Relaxed surfaces of CaPd2Ag (I4/mmm)

Miller indices refer to the conventional cell with roughly a = 4.2 Å, c = 15.4 Å. A slab's termination, or an adsorbate's site, needn't be the most stable one. Unless it was free, the lattice is the bulk crystal's, which may come from another functional.

A (114) slab (10 Ag, 10 Ca and 20 Pd atoms), relaxed in PBEsol:
40
Lattice="5.9861 0 0 2.993 9.7858 0 0 0 24.4951" pbc="T T F"
Ca 5.986 2.681 7.214
Ca 2.993 7.604 7.216
Ag 2.993 2.795 7.609
Ag 5.986 7.608 7.559
Pd 1.575 0.247 7.664
Pd 4.411 0.247 7.664
Pd 4.528 5.147 7.668
Pd 7.444 5.147 7.668
Ag 5.986 0.944 9.842
Pd 4.414 8.242 9.834
Pd 7.558 8.242 9.834
Ca 2.993 0.936 9.933
Pd 1.425 3.353 9.867
Pd 4.561 3.353 9.867
Ag 2.993 5.796 9.876
Ca 5.986 5.856 9.964
Pd 1.497 1.547 12.248
Pd 4.49 1.547 12.248
Ca 2.993 3.965 12.241
Pd 4.434 6.44 12.248
Pd 7.538 6.44 12.248
Ag 5.986 8.856 12.199
Ag 5.986 4.023 12.296
Ca 2.993 8.915 12.254
Ca 5.986 7.024 14.532
Ca 5.986 2.158 14.562
Ag 2.993 7.084 14.619
Pd 4.561 9.527 14.628
Pd 7.411 9.527 14.628
Ag 2.993 2.15 14.653
Pd 1.572 4.638 14.661
Pd 4.414 4.638 14.661
Pd 1.418 2.847 16.831
Pd 4.569 2.847 16.831
Pd 4.528 7.733 16.827
Pd 7.444 7.733 16.827
Ag 5.986 0.299 16.886
Ag 5.986 5.272 16.936
Ca 2.993 0.413 17.281
Ca 2.993 5.276 17.279

A (116) slab (24 Ag, 24 Ca and 48 Pd atoms), relaxed in PBEsol:
96
Lattice="5.9861 0 0 0 23.7111 0 0 0 26.7463" pbc="T T F"
Pd 1.52 3.894 7.812
Pd 4.466 3.894 7.812
Ca 0 6.279 7.921
Ca 0 18.303 7.935
Ag 2.993 6.27 8.325
Ca 2.993 23.219 8.344
Ag 2.993 18.674 8.382
Pd 1.4 20.817 8.405
Pd 4.586 20.817 8.405
Ca 2.993 10.978 8.703
Ag 0 23.122 8.847
Pd 1.487 8.544 8.91
Pd 4.499 8.544 8.91
Ag 0 10.892 9.101
Pd 1.47 1.645 9.392
Pd 4.516 1.645 9.392
Ca 2.993 15.616 9.547
Pd 1.415 13.212 9.684
Pd 4.571 13.212 9.684
Ag 0 15.618 9.895
Ag 0 4.015 10.082
Ca 2.993 3.999 10.153
Pd 1.421 17.937 10.419
Pd 4.565 17.937 10.419
Pd 1.431 6.33 10.675
Pd 4.555 6.33 10.675
Ag 2.993 20.462 10.663
Ca 0 20.501 10.771
Pd 1.602 22.904 11.082
Pd 4.384 22.904 11.082
Ag 2.993 8.653 11.216
Ca 0 8.72 11.301
Pd 1.583 11.057 11.406
Pd 4.403 11.057 11.406
Ca 0 1.529 11.753
Ag 2.993 1.59 11.793
Ag 2.993 13.462 11.977
Ca 0 13.414 12.087
Pd 1.56 15.821 12.246
Pd 4.426 15.821 12.246
Pd 1.455 3.937 12.531
Pd 4.531 3.937 12.531
Ca 2.993 18.203 12.849
Ag 0 18.24 12.888
Ca 2.993 6.269 13.1
Pd 1.554 20.643 13.076
Pd 4.432 20.643 13.076
Ag 0 6.336 13.169
Ag 0 22.952 13.578
Ca 2.993 23.018 13.647
Pd 1.554 8.645 13.67
Pd 4.432 8.645 13.67
Ag 0 11.048 13.858
Ca 2.993 11.085 13.898
Pd 1.455 1.639 14.216
Pd 4.531 1.639 14.216
Pd 1.56 13.466 14.5
Pd 4.426 13.466 14.5
Ca 0 15.874 14.659
Ag 2.993 15.825 14.769
Ca 0 4.047 14.993
Ag 2.993 3.986 14.954
Pd 1.583 18.23 15.34
Pd 4.403 18.23 15.34
Ca 0 20.567 15.445
Ag 2.993 20.634 15.53
Pd 1.602 6.383 15.664
Pd 4.384 6.383 15.664
Ca 0 8.786 15.975
Ag 2.993 8.825 16.083
Pd 1.431 22.958 16.071
Pd 4.555 22.958 16.071
Pd 1.421 11.35 16.327
Pd 4.565 11.35 16.327
Ca 2.993 1.578 16.593
Ag 0 1.562 16.664
Ag 0 13.67 16.852
Pd 1.415 16.075 17.063
Pd 4.571 16.075 17.063
Ca 2.993 13.671 17.199
Pd 1.47 3.931 17.354
Pd 4.516 3.931 17.354
Ag 0 18.395 17.646
Pd 1.487 20.743 17.836
Pd 4.499 20.743 17.836
Ag 0 6.165 17.899
Ca 2.993 18.309 18.044
Pd 1.4 8.47 18.341
Pd 4.586 8.47 18.341
Ca 2.993 6.068 18.402
Ag 2.993 10.613 18.364
Ag 2.993 23.017 18.422
Ca 0 10.985 18.812
Ca 0 23.008 18.825
Pd 1.52 1.682 18.934
Pd 4.466 1.682 18.934

A (100) slab (10 Ag, 10 Ca and 20 Pd atoms), relaxed in PBEsol:
40
Lattice="4.2328 0 0 0 15.4828 0 0 0 23.4856" pbc="T T F"
Ca 0 2.017 7.245
Ca 0 13.466 7.245
Ag 0 5.865 7.503
Ag 0 9.618 7.503
Pd 2.116 7.741 7.638
Pd 2.116 0 7.747
Pd 2.116 3.978 7.721
Pd 2.116 11.505 7.721
Pd 0 0 9.511
Ag 2.116 1.964 9.604
Pd 0 3.827 9.599
Pd 0 11.655 9.599
Ag 2.116 13.519 9.604
Ca 2.116 5.834 9.67
Pd 0 7.741 9.664
Ca 2.116 9.648 9.67
Pd 2.116 0 11.743
Ca 0 1.9 11.743
Pd 2.116 3.849 11.743
Ag 0 5.761 11.743
Pd 2.116 7.741 11.743
Ag 0 9.722 11.743
Pd 2.116 11.633 11.743
Ca 0 13.583 11.743
Ca 2.116 5.834 13.815
Pd 0 7.741 13.821
Ca 2.116 9.648 13.815
Ag 2.116 1.964 13.881
Pd 0 3.827 13.887
Pd 0 11.655 13.887
Ag 2.116 13.519 13.881
Pd 0 0 13.975
Pd 2.116 0 15.738
Pd 2.116 3.978 15.765
Pd 2.116 7.741 15.848
Pd 2.116 11.505 15.765
Ag 0 5.865 15.983
Ag 0 9.618 15.983
Ca 0 2.017 16.241
Ca 0 13.466 16.241

A (112) slab (16 Ag, 16 Ca and 32 Pd atoms), relaxed in PBEsol:
64
Lattice="5.9861 0 0 0 16.5997 0 0 0 26.1866" pbc="T T F"
Pd 1.451 3.858 7.721
Pd 4.535 3.858 7.721
Ca 0 1.483 7.909
Ag 2.993 1.642 8.239
Ca 0 10.243 8.222
Ag 2.993 10.056 8.494
Pd 1.533 15.933 9.025
Pd 4.453 15.933 9.025
Pd 1.41 7.882 9.123
Pd 4.576 7.882 9.123
Ca 2.993 13.487 9.213
Ca 2.993 5.498 9.378
Ag 0 5.465 9.471
Ag 0 13.667 9.641
Pd 1.453 3.009 10.254
Pd 4.533 3.009 10.254
Pd 1.461 11.37 10.426
Pd 4.525 11.37 10.426
Ag 0 0.669 10.92
Ca 2.993 0.708 11.003
Ag 0 9.077 11.141
Ca 2.993 9.021 11.199
Pd 1.567 14.896 11.629
Pd 4.419 14.896 11.629
Pd 1.51 6.671 11.716
Pd 4.476 6.671 11.716
Ag 2.993 4.324 12.243
Ca 0 4.365 12.298
Ag 2.993 12.636 12.396
Ca 0 12.698 12.512
Pd 1.464 1.976 12.98
Pd 4.523 1.976 12.98
Pd 1.464 10.307 13.206
Pd 4.523 10.307 13.206
Ca 0 16.185 13.674
Ag 2.993 16.246 13.79
Ca 0 7.918 13.889
Ag 2.993 7.959 13.943
Pd 1.51 5.611 14.47
Pd 4.476 5.611 14.47
Pd 1.567 13.986 14.557
Pd 4.419 13.986 14.557
Ag 0 3.206 15.046
Ca 2.993 3.261 14.987
Ca 2.993 11.575 15.183
Ag 0 11.614 15.266
Pd 1.461 0.913 15.761
Pd 4.525 0.913 15.761
Pd 1.453 9.273 15.933
Pd 4.533 9.273 15.933
Ag 0 15.215 16.545
Ag 0 6.817 16.716
Ca 2.993 6.784 16.809
Ca 2.993 15.396 16.974
Pd 1.41 4.4 17.064
Pd 4.576 4.4 17.064
Pd 1.533 12.95 17.161
Pd 4.453 12.95 17.161
Ag 2.993 2.227 17.692
Ag 2.993 10.64 17.947
Ca 0 2.039 17.964
Ca 0 10.8 18.278
Pd 1.451 8.425 18.466
Pd 4.535 8.425 18.466
